Relaxed structures from a DFT study of F at the Σ9 (114)[1-10] symmetric tilt grain boundary in fcc Rh

They can include metastable forms and reference structures, such as a clean host or a free molecule. Learned potentials proposed many of the starting structures, and made any amorphous part.

A periodic cell (FRh215), relaxed in r2SCAN with the first 32 atoms held:
216
Lattice="10.7498 0 0 5.3749 11.4019 0 0 0 24.5042" pbc="T T T"
Rh 3.359 2.843 0.064
Rh 6.047 2.843 0.064
Rh 8.734 2.843 0.064
Rh 11.422 2.843 0.064
Rh 6.047 10.683 0.658
Rh 8.734 10.683 0.658
Rh 11.422 10.683 0.658
Rh 14.109 10.683 0.658
Rh 3.359 6.33 1.08
Rh 6.047 6.33 1.08
Rh 8.734 6.33 1.08
Rh 11.422 6.33 1.08
Rh 2.016 1.375 1.727
Rh 4.703 1.375 1.727
Rh 7.39 1.375 1.727
Rh 10.078 1.375 1.727
Rh 3.359 7.076 22.777
Rh 6.047 7.076 22.777
Rh 8.734 7.076 22.777
Rh 11.422 7.076 22.777
Rh 2.016 0.629 23.424
Rh 4.703 0.629 23.424
Rh 7.39 0.629 23.424
Rh 10.078 0.629 23.424
Rh 4.703 4.982 23.847
Rh 7.39 4.982 23.847
Rh 10.078 4.982 23.847
Rh 12.766 4.982 23.847
Rh 4.703 8.544 24.44
Rh 7.39 8.544 24.44
Rh 10.078 8.544 24.44
Rh 12.766 8.544 24.44
Rh 2.015 4.121 2.226
Rh 4.703 4.121 2.227
Rh 7.389 4.121 2.227
Rh 10.076 4.121 2.226
Rh 6.046 8.622 2.242
Rh 8.732 8.623 2.24
Rh 11.421 8.623 2.24
Rh 14.109 8.623 2.241
Rh 6.047 11.06 3.201
Rh 8.734 11.061 3.199
Rh 11.422 11.061 3.199
Rh 14.109 11.061 3.199
Rh 4.702 6.62 3.379
Rh 7.392 6.62 3.379
Rh 10.079 6.62 3.377
Rh 12.765 6.62 3.377
Rh 3.358 2.266 3.847
Rh 6.047 2.265 3.845
Rh 8.735 2.267 3.846
Rh 11.422 2.264 3.845
Rh 4.702 9.162 4.446
Rh 7.39 9.162 4.446
Rh 10.077 9.163 4.445
Rh 12.765 9.163 4.445
Rh 3.357 4.725 4.658
Rh 6.046 4.722 4.656
Rh 8.736 4.725 4.658
Rh 11.421 4.723 4.654
Rh 2.017 0.373 5.332
Rh 4.704 0.374 5.33
Rh 7.39 0.374 5.33
Rh 10.076 0.373 5.332
Rh 6.047 7.222 5.633
Rh 8.737 7.225 5.635
Rh 11.422 7.224 5.633
Rh 14.106 7.225 5.635
Rh 2.013 2.85 6.127
Rh 4.7 2.846 6.13
Rh 7.393 2.846 6.13
Rh 10.081 2.85 6.127
Rh 6.047 9.87 6.63
Rh 8.734 9.87 6.63
Rh 11.421 9.868 6.628
Rh 14.109 9.871 6.63
Rh 4.702 5.318 6.926
Rh 7.391 5.318 6.925
Rh 10.084 5.323 6.938
Rh 12.758 5.324 6.938
Rh 0.672 0.972 7.601
Rh 3.362 0.966 7.605
Rh 6.047 0.971 7.601
Rh 8.733 0.967 7.605
Rh 4.701 7.931 7.821
Rh 7.393 7.931 7.822
Rh 10.079 7.929 7.822
Rh 12.765 7.929 7.822
Rh 3.36 3.425 8.409
Rh 6.047 3.43 8.405
Rh 8.734 3.425 8.408
Rh 11.422 3.421 8.422
Rh 7.389 10.478 8.881
Rh 10.083 10.475 8.88
Rh 12.759 10.475 8.88
Rh 15.454 10.478 8.881
Rh 3.356 6.032 9.068
Rh 6.047 6.033 9.055
Rh 8.738 6.032 9.068
Rh 11.421 5.997 9.083
Rh 2.018 1.562 10.032
Rh 4.705 1.573 10.029
Rh 7.39 1.573 10.028
Rh 10.077 1.562 10.031
Rh 6.047 8.476 10.016
Rh 8.744 8.468 10.034
Rh 11.423 8.534 10.03
Rh 14.101 8.469 10.034
Rh 2.035 4.296 10.521
Rh 4.707 4.308 10.526
Rh 7.387 4.308 10.526
Rh 10.059 4.295 10.52
F 11.419 6.64 11.136
Rh 6.046 10.764 11.178
Rh 8.736 10.775 11.173
Rh 11.421 10.779 11.193
Rh 14.106 10.776 11.173
Rh 3.4 6.406 11.592
Rh 6.046 6.415 11.599
Rh 8.692 6.406 11.591
Rh 3.356 2.861 12.198
Rh 6.046 2.85 12.191
Rh 8.736 2.861 12.198
Rh 11.421 2.878 12.191
Rh 4.705 8.56 12.325
Rh 7.388 8.56 12.325
Rh 10.063 8.518 12.355
Rh 12.779 8.518 12.355
Rh 2.015 0.726 12.904
Rh 4.701 0.719 12.917
Rh 7.391 0.719 12.917
Rh 10.077 0.726 12.904
Rh 4.703 5.056 13.333
Rh 7.39 5.056 13.334
Rh 10.108 5.121 13.298
Rh 12.735 5.12 13.298
Rh 6.046 10.034 13.978
Rh 8.739 10.027 13.967
Rh 11.421 10.015 13.978
Rh 14.103 10.027 13.966
Rh 2.012 2.798 14.483
Rh 4.702 2.777 14.496
Rh 7.392 2.777 14.496
Rh 10.081 2.798 14.483
Rh 6.047 7.283 14.48
Rh 8.734 7.276 14.468
Rh 11.422 7.282 14.48
Rh 14.111 7.275 14.468
Rh 2.019 0.345 15.439
Rh 10.074 0.345 15.439
Rh 4.704 0.342 15.451
Rh 7.39 0.342 15.451
Rh 3.355 4.786 15.613
Rh 6.047 4.786 15.626
Rh 8.738 4.787 15.614
Rh 11.421 4.804 15.597
Rh 4.703 9.144 16.092
Rh 7.392 9.144 16.092
Rh 10.077 9.138 16.097
Rh 12.767 9.138 16.097
Rh 3.356 2.238 16.694
Rh 6.047 2.239 16.697
Rh 8.737 2.238 16.694
Rh 11.421 2.247 16.689
Rh 4.701 6.684 16.898
Rh 7.39 6.684 16.899
Rh 10.075 6.679 16.903
Rh 12.766 6.679 16.903
Rh 6.046 11.032 17.573
Rh 8.732 11.026 17.578
Rh 11.421 11.023 17.579
Rh 14.11 11.026 17.578
Rh 2.013 4.182 17.872
Rh 4.698 4.186 17.868
Rh 7.396 4.185 17.867
Rh 10.081 4.182 17.872
Rh 6.047 8.556 18.374
Rh 8.734 8.554 18.375
Rh 11.421 8.553 18.378
Rh 14.109 8.554 18.375
Rh 2.013 1.526 18.876
Rh 4.702 1.524 18.877
Rh 7.39 1.524 18.878
Rh 10.078 1.526 18.876
Rh 3.36 6.081 19.176
Rh 6.047 6.082 19.175
Rh 8.734 6.081 19.176
Rh 11.422 6.082 19.177
Rh 7.39 10.428 19.851
Rh 10.078 10.428 19.853
Rh 12.766 10.428 19.853
Rh 15.454 10.428 19.851
Rh 3.359 3.467 20.056
Rh 6.046 3.469 20.052
Rh 8.734 3.467 20.056
Rh 11.421 3.466 20.058
Rh 4.702 7.97 20.659
Rh 7.389 7.97 20.659
Rh 10.077 7.97 20.66
Rh 12.765 7.97 20.66
Rh 0.671 0.921 21.129
Rh 3.358 0.921 21.13
Rh 6.046 0.922 21.129
Rh 8.734 0.921 21.13
Rh 4.703 5.362 21.305
Rh 7.389 5.362 21.305
Rh 10.077 5.362 21.307
Rh 12.765 5.362 21.306
Rh 2.015 2.925 22.263
Rh 4.702 2.925 22.262
Rh 7.39 2.925 22.262
Rh 10.077 2.924 22.263
Rh 6.045 9.824 22.28
Rh 8.732 9.823 22.28
Rh 11.42 9.825 22.279
Rh 14.108 9.823 22.28

A periodic cell (FRh215), relaxed in r2SCAN with the first 32 atoms held:
216
Lattice="10.7498 0 0 5.3749 11.4019 0 0 0 24.5042" pbc="T T T"
Rh 3.359 2.843 0.064
Rh 6.047 2.843 0.064
Rh 8.734 2.843 0.064
Rh 11.422 2.843 0.064
Rh 6.047 10.683 0.658
Rh 8.734 10.683 0.658
Rh 11.422 10.683 0.658
Rh 14.109 10.683 0.658
Rh 3.359 6.33 1.08
Rh 6.047 6.33 1.08
Rh 8.734 6.33 1.08
Rh 11.422 6.33 1.08
Rh 2.016 1.375 1.727
Rh 4.703 1.375 1.727
Rh 7.39 1.375 1.727
Rh 10.078 1.375 1.727
Rh 3.359 7.076 22.777
Rh 6.047 7.076 22.777
Rh 8.734 7.076 22.777
Rh 11.422 7.076 22.777
Rh 2.016 0.629 23.424
Rh 4.703 0.629 23.424
Rh 7.39 0.629 23.424
Rh 10.078 0.629 23.424
Rh 4.703 4.982 23.847
Rh 7.39 4.982 23.847
Rh 10.078 4.982 23.847
Rh 12.766 4.982 23.847
Rh 4.703 8.544 24.44
Rh 7.39 8.544 24.44
Rh 10.078 8.544 24.44
Rh 12.766 8.544 24.44
Rh 2.013 4.121 2.221
Rh 4.698 4.126 2.246
Rh 7.394 4.126 2.245
Rh 10.079 4.122 2.22
Rh 6.046 8.626 2.241
Rh 8.735 8.625 2.24
Rh 11.421 8.625 2.24
Rh 14.107 8.626 2.241
Rh 6.047 11.065 3.202
Rh 8.735 11.061 3.198
Rh 11.422 11.062 3.198
Rh 14.11 11.061 3.199
Rh 4.703 6.628 3.374
Rh 7.391 6.628 3.374
Rh 10.08 6.621 3.375
Rh 12.763 6.621 3.375
Rh 3.356 2.262 3.847
Rh 6.047 2.266 3.843
Rh 8.738 2.262 3.846
Rh 11.422 2.276 3.842
Rh 4.703 9.168 4.446
Rh 7.389 9.168 4.446
Rh 10.08 9.162 4.444
Rh 12.763 9.162 4.445
Rh 3.36 4.725 4.643
Rh 6.046 4.726 4.645
Rh 8.732 4.725 4.644
Rh 11.421 4.729 4.667
Rh 2.022 0.375 5.334
Rh 4.705 0.38 5.327
Rh 7.389 0.381 5.327
Rh 10.072 0.375 5.335
Rh 6.047 7.223 5.621
Rh 8.738 7.22 5.628
Rh 11.421 7.217 5.649
Rh 14.105 7.22 5.628
Rh 2.01 2.856 6.129
Rh 4.702 2.854 6.123
Rh 7.391 2.854 6.123
Rh 10.084 2.856 6.128
Rh 6.046 9.901 6.631
Rh 8.742 9.876 6.632
Rh 11.421 9.878 6.632
Rh 14.101 9.875 6.633
Rh 4.702 5.323 6.913
Rh 7.391 5.323 6.913
Rh 10.089 5.325 6.944
Rh 12.754 5.325 6.944
Rh 0.673 0.995 7.61
Rh 3.36 0.986 7.602
Rh 6.047 0.983 7.596
Rh 8.735 0.986 7.602
Rh 4.711 7.944 7.799
Rh 7.383 7.944 7.799
Rh 10.055 7.939 7.798
Rh 12.788 7.939 7.797
Rh 3.342 3.45 8.402
Rh 6.047 3.437 8.403
Rh 8.752 3.45 8.402
Rh 11.422 3.482 8.418
Rh 7.389 10.49 8.881
Rh 10.072 10.499 8.876
Rh 12.771 10.499 8.876
Rh 15.454 10.49 8.881
Rh 3.394 6.041 9.047
Rh 8.7 6.04 9.047
Rh 6.046 6.045 9.052
F 11.428 6.473 9.387
Rh 2.019 1.586 10.04
Rh 4.705 1.586 10.025
Rh 7.39 1.585 10.026
Rh 10.077 1.587 10.039
Rh 6.048 8.484 10.012
Rh 8.736 8.471 10.004
Rh 11.422 8.527 10.016
Rh 14.109 8.472 10.004
Rh 4.707 4.319 10.524
Rh 7.388 4.319 10.524
Rh 10.073 4.328 10.509
Rh 12.771 4.327 10.509
Rh 6.047 10.778 11.171
Rh 8.731 10.767 11.173
Rh 11.422 10.757 11.164
Rh 14.112 10.767 11.173
Rh 3.35 6.406 11.588
Rh 6.047 6.415 11.595
Rh 8.743 6.406 11.587
Rh 11.421 6.37 11.606
Rh 3.351 2.863 12.18
Rh 6.046 2.854 12.184
Rh 8.742 2.863 12.179
Rh 11.421 2.865 12.183
Rh 4.703 8.548 12.31
Rh 7.39 8.548 12.311
Rh 10.071 8.55 12.313
Rh 12.771 8.551 12.312
Rh 2.015 0.721 12.906
Rh 4.702 0.72 12.901
Rh 7.39 0.72 12.901
Rh 10.077 0.721 12.906
Rh 4.704 5.073 13.334
Rh 7.39 5.072 13.333
Rh 10.077 5.073 13.345
Rh 12.767 5.073 13.345
Rh 6.046 10.027 13.97
Rh 8.735 10.023 13.968
Rh 11.421 10.022 13.972
Rh 14.107 10.023 13.967
Rh 11.423 7.267 14.422
Rh 2.015 2.776 14.492
Rh 4.701 2.775 14.483
Rh 7.393 2.775 14.483
Rh 10.079 2.776 14.491
Rh 6.047 7.281 14.471
Rh 8.733 7.279 14.486
Rh 14.112 7.28 14.486
Rh 2.016 0.336 15.445
Rh 4.703 0.338 15.442
Rh 7.39 0.338 15.442
Rh 10.077 0.336 15.445
Rh 3.361 4.777 15.628
Rh 6.047 4.777 15.623
Rh 8.733 4.778 15.628
Rh 11.422 4.778 15.631
Rh 4.703 9.134 16.09
Rh 7.392 9.134 16.09
Rh 10.08 9.131 16.089
Rh 12.764 9.131 16.089
Rh 3.361 2.234 16.693
Rh 6.047 2.233 16.691
Rh 8.733 2.234 16.694
Rh 11.422 2.234 16.694
Rh 4.703 6.676 16.901
Rh 7.389 6.676 16.901
Rh 10.078 6.675 16.901
Rh 12.764 6.675 16.902
Rh 6.046 11.022 17.576
Rh 8.735 11.021 17.575
Rh 11.421 11.021 17.573
Rh 14.107 11.021 17.575
Rh 2.017 4.175 17.879
Rh 4.704 4.175 17.878
Rh 7.39 4.175 17.878
Rh 10.077 4.175 17.879
Rh 11.421 8.55 18.374
Rh 6.047 8.55 18.374
Rh 8.734 8.55 18.375
Rh 14.109 8.55 18.375
Rh 2.016 1.521 18.876
Rh 4.702 1.522 18.876
Rh 7.39 1.522 18.876
Rh 10.077 1.521 18.876
Rh 3.36 6.078 19.176
Rh 6.047 6.078 19.176
Rh 8.734 6.078 19.176
Rh 11.422 6.078 19.176
Rh 7.391 10.425 19.851
Rh 10.079 10.425 19.851
Rh 12.766 10.425 19.851
Rh 15.453 10.425 19.851
Rh 3.36 3.462 20.061
Rh 6.046 3.463 20.061
Rh 8.733 3.462 20.061
Rh 11.421 3.462 20.06
Rh 4.702 7.968 20.659
Rh 7.389 7.968 20.659
Rh 10.077 7.967 20.658
Rh 12.764 7.967 20.658
Rh 0.671 0.919 21.129
Rh 3.359 0.918 21.129
Rh 6.046 0.918 21.13
Rh 8.733 0.919 21.13
Rh 4.702 5.361 21.306
Rh 7.39 5.361 21.306
Rh 10.078 5.36 21.307
Rh 12.765 5.36 21.307
Rh 2.015 2.923 22.264
Rh 4.702 2.923 22.264
Rh 7.39 2.923 22.264
Rh 10.077 2.922 22.264
Rh 6.045 9.822 22.279
Rh 8.733 9.822 22.28
Rh 11.42 9.822 22.278
Rh 14.107 9.822 22.28

A periodic cell (FRh215), relaxed in r2SCAN with the first 32 atoms held:
216
Lattice="10.7498 0 0 5.3749 11.4019 0 0 0 24.5042" pbc="T T T"
Rh 3.359 2.843 0.064
Rh 6.047 2.843 0.064
Rh 8.734 2.843 0.064
Rh 11.422 2.843 0.064
Rh 6.047 10.683 0.658
Rh 8.734 10.683 0.658
Rh 11.422 10.683 0.658
Rh 14.109 10.683 0.658
Rh 3.359 6.33 1.08
Rh 6.047 6.33 1.08
Rh 8.734 6.33 1.08
Rh 11.422 6.33 1.08
Rh 2.016 1.375 1.727
Rh 4.703 1.375 1.727
Rh 7.39 1.375 1.727
Rh 10.078 1.375 1.727
Rh 3.359 7.076 22.777
Rh 6.047 7.076 22.777
Rh 8.734 7.076 22.777
Rh 11.422 7.076 22.777
Rh 2.016 0.629 23.424
Rh 4.703 0.629 23.424
Rh 7.39 0.629 23.424
Rh 10.078 0.629 23.424
Rh 4.703 4.982 23.847
Rh 7.39 4.982 23.847
Rh 10.078 4.982 23.847
Rh 12.766 4.982 23.847
Rh 4.703 8.544 24.44
Rh 7.39 8.544 24.44
Rh 10.078 8.544 24.44
Rh 12.766 8.544 24.44
Rh 2.014 4.118 2.226
Rh 4.702 4.125 2.227
Rh 7.388 4.124 2.227
Rh 10.076 4.119 2.226
Rh 6.046 8.622 2.241
Rh 8.735 8.624 2.24
Rh 11.421 8.625 2.241
Rh 14.107 8.625 2.239
Rh 6.047 11.064 3.2
Rh 8.736 11.062 3.2
Rh 11.422 11.063 3.201
Rh 14.107 11.063 3.2
Rh 4.698 6.624 3.384
Rh 7.395 6.624 3.384
Rh 10.078 6.62 3.372
Rh 12.765 6.62 3.372
Rh 3.361 2.265 3.846
Rh 6.047 2.266 3.848
Rh 8.733 2.265 3.846
Rh 11.422 2.265 3.845
Rh 4.701 9.168 4.442
Rh 7.391 9.168 4.442
Rh 10.079 9.166 4.446
Rh 12.763 9.166 4.446
Rh 3.359 4.72 4.65
Rh 8.733 4.72 4.65
Rh 11.421 4.72 4.647
Rh 6.046 4.724 4.653
Rh 2.014 0.378 5.33
Rh 4.705 0.377 5.334
Rh 7.389 0.377 5.333
Rh 10.079 0.378 5.331
Rh 6.047 7.228 5.623
Rh 8.737 7.225 5.628
Rh 11.422 7.221 5.631
Rh 14.105 7.225 5.629
Rh 2.021 2.839 6.136
Rh 4.706 2.849 6.133
Rh 7.388 2.85 6.133
Rh 10.073 2.839 6.136
Rh 6.047 9.877 6.623
Rh 8.736 9.881 6.633
Rh 11.421 9.869 6.645
Rh 14.106 9.881 6.633
Rh 4.706 5.322 6.925
Rh 7.387 5.322 6.924
Rh 10.07 5.315 6.91
Rh 12.773 5.315 6.91
Rh 0.673 0.991 7.609
Rh 3.362 0.977 7.604
Rh 6.048 0.966 7.621
Rh 8.733 0.978 7.604
Rh 4.707 7.941 7.805
Rh 7.386 7.941 7.806
Rh 10.059 7.942 7.797
Rh 12.784 7.943 7.798
Rh 3.365 3.436 8.415
Rh 6.047 3.429 8.419
Rh 8.729 3.436 8.415
Rh 11.422 3.475 8.419
Rh 7.391 10.489 8.875
Rh 10.086 10.465 8.891
Rh 12.758 10.465 8.89
Rh 15.452 10.489 8.875
Rh 11.421 6.006 9.017
Rh 3.355 6.049 9.052
Rh 6.046 6.04 9.055
Rh 8.738 6.049 9.052
Rh 2.018 1.582 10.024
Rh 4.708 1.572 10.038
Rh 7.387 1.571 10.037
Rh 10.078 1.583 10.024
Rh 6.048 8.479 10.012
Rh 8.711 8.482 10.01
Rh 14.134 8.483 10.011
F 11.419 7.926 10.05
Rh 4.705 4.333 10.532
Rh 7.389 4.333 10.532
Rh 10.074 4.334 10.54
Rh 12.77 4.334 10.539
Rh 11.421 10.635 11.156
Rh 6.046 10.78 11.168
Rh 8.739 10.762 11.162
Rh 14.104 10.762 11.162
Rh 3.352 6.43 11.594
Rh 6.046 6.423 11.598
Rh 8.741 6.43 11.593
Rh 11.422 6.461 11.64
Rh 3.362 2.85 12.182
Rh 8.73 2.849 12.181
Rh 6.046 2.853 12.184
Rh 11.421 2.855 12.185
Rh 4.704 8.558 12.327
Rh 7.388 8.558 12.327
Rh 10.053 8.574 12.325
Rh 12.788 8.575 12.324
Rh 2.02 0.717 12.904
Rh 4.719 0.705 12.883
Rh 7.373 0.705 12.883
Rh 10.072 0.716 12.904
Rh 4.7 5.07 13.328
Rh 7.393 5.07 13.328
Rh 10.085 5.078 13.327
Rh 12.758 5.077 13.328
Rh 6.046 10.03 13.979
Rh 8.73 10.033 13.982
Rh 11.421 10.026 13.96
Rh 14.111 10.032 13.982
Rh 2.016 2.776 14.486
Rh 4.702 2.773 14.483
Rh 7.391 2.773 14.482
Rh 10.077 2.776 14.486
Rh 6.047 7.281 14.477
Rh 8.736 7.278 14.477
Rh 11.422 7.288 14.487
Rh 14.107 7.277 14.478
Rh 2.017 0.339 15.445
Rh 4.704 0.344 15.44
Rh 7.389 0.344 15.44
Rh 10.076 0.339 15.444
Rh 3.357 4.78 15.619
Rh 6.047 4.777 15.62
Rh 8.736 4.78 15.619
Rh 11.421 4.778 15.624
Rh 4.703 9.136 16.097
Rh 7.391 9.136 16.097
Rh 10.082 9.137 16.095
Rh 12.763 9.137 16.095
Rh 3.36 2.237 16.69
Rh 6.047 2.238 16.69
Rh 8.733 2.237 16.69
Rh 11.421 2.239 16.692
Rh 4.703 6.676 16.899
Rh 7.388 6.676 16.898
Rh 10.076 6.677 16.901
Rh 12.765 6.677 16.901
Rh 6.046 11.025 17.576
Rh 8.734 11.024 17.576
Rh 11.421 11.026 17.573
Rh 14.107 11.024 17.576
Rh 2.017 4.178 17.877
Rh 4.703 4.178 17.875
Rh 7.39 4.178 17.875
Rh 10.077 4.178 17.877
Rh 6.047 8.551 18.379
Rh 8.734 8.551 18.377
Rh 11.421 8.552 18.377
Rh 14.109 8.551 18.377
Rh 2.015 1.525 18.875
Rh 4.702 1.524 18.876
Rh 7.39 1.524 18.876
Rh 10.077 1.524 18.875
Rh 3.359 6.079 19.175
Rh 6.047 6.079 19.176
Rh 8.734 6.079 19.175
Rh 11.422 6.08 19.176
Rh 7.391 10.427 19.85
Rh 15.453 10.427 19.85
Rh 10.079 10.427 19.851
Rh 12.765 10.427 19.851
Rh 3.359 3.464 20.059
Rh 6.046 3.465 20.059
Rh 8.733 3.464 20.059
Rh 11.421 3.465 20.06
Rh 4.701 7.968 20.658
Rh 7.39 7.968 20.659
Rh 10.077 7.969 20.659
Rh 12.764 7.969 20.659
Rh 0.671 0.919 21.13
Rh 3.358 0.92 21.129
Rh 6.046 0.92 21.13
Rh 8.734 0.92 21.129
Rh 4.702 5.361 21.307
Rh 7.39 5.361 21.307
Rh 10.077 5.361 21.307
Rh 12.765 5.361 21.307
Rh 2.015 2.924 22.264
Rh 4.702 2.924 22.264
Rh 7.39 2.924 22.264
Rh 10.077 2.924 22.264
Rh 6.045 9.822 22.281
Rh 8.733 9.822 22.279
Rh 11.42 9.823 22.283
Rh 14.107 9.823 22.278

A periodic cell (FRh215), relaxed in r2SCAN with the first 32 atoms held:
216
Lattice="10.7498 0 0 5.3749 11.4019 0 0 0 24.5042" pbc="T T T"
Rh 3.359 2.843 0.064
Rh 6.047 2.843 0.064
Rh 8.734 2.843 0.064
Rh 11.422 2.843 0.064
Rh 6.047 10.683 0.658
Rh 8.734 10.683 0.658
Rh 11.422 10.683 0.658
Rh 14.109 10.683 0.658
Rh 3.359 6.33 1.08
Rh 6.047 6.33 1.08
Rh 8.734 6.33 1.08
Rh 11.422 6.33 1.08
Rh 2.016 1.375 1.727
Rh 4.703 1.375 1.727
Rh 7.39 1.375 1.727
Rh 10.078 1.375 1.727
Rh 3.359 7.076 22.777
Rh 6.047 7.076 22.777
Rh 8.734 7.076 22.777
Rh 11.422 7.076 22.777
Rh 2.016 0.629 23.424
Rh 4.703 0.629 23.424
Rh 7.39 0.629 23.424
Rh 10.078 0.629 23.424
Rh 4.703 4.982 23.847
Rh 7.39 4.982 23.847
Rh 10.078 4.982 23.847
Rh 12.766 4.982 23.847
Rh 4.703 8.544 24.44
Rh 7.39 8.544 24.44
Rh 10.078 8.544 24.44
Rh 12.766 8.544 24.44
Rh 2.014 4.125 2.223
Rh 4.701 4.128 2.228
Rh 7.389 4.128 2.228
Rh 10.077 4.126 2.223
Rh 6.046 8.627 2.237
Rh 8.733 8.628 2.244
Rh 11.42 8.628 2.243
Rh 14.108 8.628 2.244
Rh 6.047 11.063 3.198
Rh 8.735 11.066 3.199
Rh 11.422 11.068 3.199
Rh 14.109 11.066 3.199
Rh 4.703 6.633 3.38
Rh 7.39 6.633 3.38
Rh 10.078 6.627 3.374
Rh 12.765 6.626 3.374
Rh 3.359 2.275 3.841
Rh 6.047 2.274 3.841
Rh 8.734 2.275 3.84
Rh 11.421 2.273 3.844
Rh 10.076 9.175 4.447
Rh 12.766 9.175 4.447
Rh 4.699 9.178 4.458
Rh 7.394 9.179 4.458
Rh 6.046 4.734 4.649
Rh 3.357 4.734 4.654
Rh 8.735 4.734 4.654
Rh 11.421 4.735 4.654
Rh 2.016 0.386 5.326
Rh 4.705 0.389 5.328
Rh 7.389 0.388 5.328
Rh 10.078 0.386 5.326
Rh 6.047 7.236 5.632
Rh 8.738 7.235 5.631
Rh 11.422 7.238 5.63
Rh 14.105 7.234 5.631
Rh 2.013 2.86 6.122
Rh 4.702 2.861 6.119
Rh 7.391 2.861 6.118
Rh 10.079 2.859 6.123
Rh 6.046 9.887 6.631
Rh 8.745 9.895 6.65
Rh 11.421 9.883 6.632
Rh 14.097 9.896 6.651
Rh 4.703 5.336 6.922
Rh 7.39 5.336 6.922
Rh 10.081 5.335 6.933
Rh 12.762 5.335 6.933
Rh 0.672 0.984 7.597
Rh 3.353 0.995 7.601
Rh 6.047 0.983 7.617
Rh 8.741 0.996 7.602
Rh 4.702 7.947 7.82
Rh 7.391 7.947 7.82
Rh 10.08 7.948 7.819
Rh 12.763 7.948 7.818
Rh 3.349 3.454 8.391
Rh 6.047 3.458 8.387
Rh 8.744 3.455 8.39
Rh 11.422 3.461 8.409
Rh 7.383 10.491 8.887
Rh 10.034 10.498 8.864
Rh 12.807 10.499 8.864
Rh 15.46 10.491 8.887
Rh 3.358 6.046 9.054
Rh 8.736 6.046 9.054
Rh 6.047 6.05 9.054
Rh 11.421 6.088 9.087
Rh 2.018 1.578 10.028
Rh 10.076 1.576 10.03
Rh 4.685 1.669 9.959
Rh 7.409 1.669 9.96
Rh 6.047 8.478 10.03
Rh 8.742 8.484 10.038
Rh 14.101 8.484 10.038
Rh 11.421 8.485 10.081
Rh 4.706 4.325 10.52
Rh 7.387 4.325 10.52
Rh 10.075 4.313 10.527
Rh 12.77 4.314 10.528
F 11.418 10.608 10.749
Rh 8.705 10.746 11.199
Rh 14.137 10.744 11.199
Rh 6.047 10.781 11.177
Rh 3.365 6.389 11.59
Rh 6.047 6.398 11.595
Rh 8.729 6.389 11.59
Rh 11.422 6.389 11.616
Rh 3.37 2.817 12.171
Rh 6.046 2.8 12.153
Rh 8.723 2.818 12.171
Rh 11.421 2.84 12.181
Rh 4.703 8.518 12.335
Rh 7.389 8.518 12.335
Rh 10.063 8.484 12.363
Rh 12.779 8.484 12.362
Rh 4.756 0.648 12.849
Rh 7.338 0.649 12.848
Rh 2.015 0.709 12.926
Rh 10.077 0.709 12.926
Rh 4.702 5.047 13.326
Rh 7.392 5.047 13.326
Rh 10.075 5.053 13.338
Rh 12.768 5.053 13.338
Rh 6.046 10.009 13.976
Rh 8.739 10.025 13.96
Rh 11.421 9.98 13.972
Rh 14.103 10.025 13.959
Rh 4.705 2.743 14.464
Rh 7.389 2.744 14.464
Rh 2.018 2.761 14.485
Rh 10.076 2.76 14.485
Rh 6.048 7.253 14.472
Rh 8.733 7.262 14.508
Rh 11.423 7.258 14.498
Rh 14.112 7.261 14.509
Rh 4.709 0.322 15.425
Rh 7.385 0.322 15.425
Rh 2.016 0.323 15.452
Rh 10.078 0.323 15.452
Rh 6.047 4.739 15.617
Rh 3.362 4.758 15.623
Rh 8.732 4.758 15.623
Rh 11.422 4.758 15.627
Rh 4.705 9.121 16.091
Rh 7.391 9.12 16.092
Rh 10.075 9.12 16.098
Rh 12.771 9.12 16.098
Rh 3.366 2.22 16.684
Rh 6.047 2.217 16.682
Rh 8.728 2.22 16.684
Rh 11.422 2.221 16.691
Rh 4.707 6.656 16.893
Rh 7.386 6.656 16.894
Rh 10.075 6.658 16.905
Rh 12.767 6.658 16.905
Rh 6.046 11.01 17.578
Rh 8.736 11.011 17.573
Rh 11.421 11.015 17.566
Rh 14.106 11.011 17.573
Rh 2.017 4.159 17.877
Rh 4.705 4.16 17.877
Rh 7.389 4.16 17.877
Rh 10.076 4.16 17.877
Rh 6.047 8.538 18.377
Rh 8.734 8.54 18.375
Rh 11.422 8.539 18.376
Rh 14.109 8.54 18.376
Rh 2.016 1.516 18.873
Rh 4.703 1.515 18.873
Rh 7.389 1.515 18.873
Rh 10.076 1.516 18.873
Rh 3.362 6.067 19.174
Rh 6.047 6.067 19.175
Rh 8.732 6.067 19.174
Rh 11.422 6.066 19.175
Rh 10.08 10.418 19.848
Rh 12.764 10.418 19.847
Rh 7.392 10.419 19.85
Rh 15.452 10.418 19.85
Rh 3.36 3.456 20.061
Rh 6.046 3.456 20.061
Rh 8.733 3.456 20.061
Rh 11.421 3.457 20.061
Rh 4.702 7.96 20.656
Rh 7.389 7.96 20.656
Rh 10.077 7.96 20.657
Rh 12.764 7.96 20.657
Rh 0.671 0.915 21.127
Rh 3.36 0.913 21.128
Rh 6.046 0.912 21.129
Rh 8.733 0.913 21.128
Rh 4.703 5.356 21.308
Rh 7.39 5.356 21.308
Rh 10.076 5.355 21.308
Rh 12.766 5.356 21.307
Rh 2.015 2.92 22.265
Rh 4.703 2.919 22.265
Rh 7.39 2.919 22.265
Rh 10.077 2.919 22.265
Rh 6.046 9.82 22.271
Rh 8.733 9.817 22.279
Rh 11.421 9.819 22.282
Rh 14.109 9.818 22.279
